Relaxed point defects in ErVO4 (I41/a)

Each is one defect in a periodic cell, named by the atoms that it adds and removes. Nearby atoms may have rearranged, and its site needn't be the most stable one. Unless it was free, the lattice is the bulk crystal's, which may come from another functional.

Mo in place of one V atom (Er10MoO40V9, charge -1), relaxed in r2SCAN:
60
Lattice="7.4823 2.4941 -5.5276 -2.4941 7.4823 -5.5276 7.4823 2.4941 5.5276" pbc="T T T"
O 4.185 7.513 -7.79
O 5.777 9.988 -7.818
Er 7.478 6.195 -6.93
V 5.025 8.73 -6.883
O 6.31 7.937 -6.037
O 1.342 7.985 -6.026
O 8.738 9.444 -6.039
O 1.24 5.431 -5.083
O 3.737 7.025 -5.079
O 6.433 10.363 -5.061
O 6.239 5.459 -5.041
O 8.686 6.917 -5.042
O -1.256 6.995 -5.039
O 11.258 10.526 -5.047
Er 2.475 3.724 -4.161
Er 2.498 8.733 -4.161
Er 7.477 3.734 -4.13
V -0.002 6.211 -4.142
V 4.984 6.242 -4.145
V 9.976 6.206 -4.131
Er 7.548 8.655 -4.137
V 9.97 11.234 -4.134
O -0.787 4.935 -3.26
O 5.766 7.52 -3.263
O 10.711 7.527 -3.271
O 9.234 9.916 -3.271
O 5.723 2.555 -3.235
O 9.23 4.912 -3.231
O 4.179 4.984 -3.244
O 0.8 7.475 -3.245
O 3.228 2.505 -2.31
O 1.708 4.913 -2.317
O 6.687 4.951 -2.285
O 11.732 4.959 -2.309
O 8.278 7.433 -2.263
O 3.274 7.539 -2.319
O 13.178 7.54 -2.268
O 6.773 9.903 -2.264
V 2.489 6.228 -1.471
V 2.501 1.23 -1.373
Er 10.019 3.708 -1.409
Er 4.94 3.755 -1.407
V 7.432 6.219 -1.355
V 12.455 6.24 -1.375
Er 9.975 8.72 -1.379
Er 4.989 8.751 -1.403
O 1.198 1.964 -0.5
O 3.722 5.501 -0.513
O 13.76 5.502 -0.504
O 6.145 7.005 -0.508
O 11.12 6.962 -0.496
O 6.357 2.173 -0.383
O 8.596 5.289 -0.383
O 3.751 2.971 0.454
O 11.2 4.493 0.459
O 6.024 4.577 0.476
Mo 7.481 3.734 1.168
Er 4.912 6.295 1.392
O 6.742 2.469 2.26
O 8.217 4.998 2.261

Mo in place of one V atom (Er10MoO40V9, atomic moments summing to 0.9 μB), loosely relaxed in r2SCAN:
60
Lattice="7.4823 2.4941 -5.5276 -2.4941 7.4823 -5.5276 7.4823 2.4941 5.5276" pbc="T T T"
O 4.234 7.442 -7.785
O 5.74 10.012 -7.806
Er 7.49 6.249 -6.91
V 4.997 8.735 -6.901
O 1.264 7.969 -6.036
O 6.276 7.971 -6.008
O 3.753 9.52 -5.966
O 8.705 9.472 -6.001
O 6.272 5.486 -5.057
O -1.284 6.983 -5.059
O 1.279 5.489 -5.048
O 3.711 6.979 -5.046
O 8.714 6.973 -5.046
O 6.342 10.425 -5.045
O 11.242 10.483 -5.05
Er 2.526 3.779 -4.161
V -0.01 6.228 -4.155
V 5 6.239 -4.153
Er 2.461 8.69 -4.159
Er 7.479 3.74 -4.143
V 9.986 6.225 -4.141
Er 7.51 8.699 -4.137
V 9.97 11.227 -4.142
O 0.728 7.507 -3.252
O 5.735 2.518 -3.235
O -0.763 4.966 -3.242
O 4.258 4.962 -3.248
O 9.223 4.962 -3.235
O 5.747 7.506 -3.243
O 10.728 7.506 -3.24
O 9.225 9.947 -3.242
O 3.249 2.535 -2.282
O 6.731 4.95 -2.276
O 11.712 4.941 -2.282
O 1.755 4.964 -2.285
O 13.282 7.448 -2.335
O 3.235 7.498 -2.289
O 8.235 7.517 -2.261
O 6.67 10.009 -2.34
V 2.483 1.261 -1.396
Er 4.985 3.744 -1.38
Er 9.983 3.73 -1.382
V 2.493 6.233 -1.377
V 7.471 6.229 -1.374
V 12.478 6.217 -1.397
Er 4.98 8.71 -1.383
Er 9.98 8.726 -1.386
O 1.213 1.998 -0.483
O 3.767 5.488 -0.476
O 13.747 5.478 -0.485
O 6.197 6.989 -0.476
O 11.206 6.989 -0.504
O 8.719 5.444 -0.447
O 3.764 2.977 0.478
O 6.125 4.537 0.49
O 11.198 4.499 0.483
Mo 7.482 3.737 1.403
Er 4.956 6.264 1.396
O 6.672 2.364 2.28
O 8.286 5.12 2.271
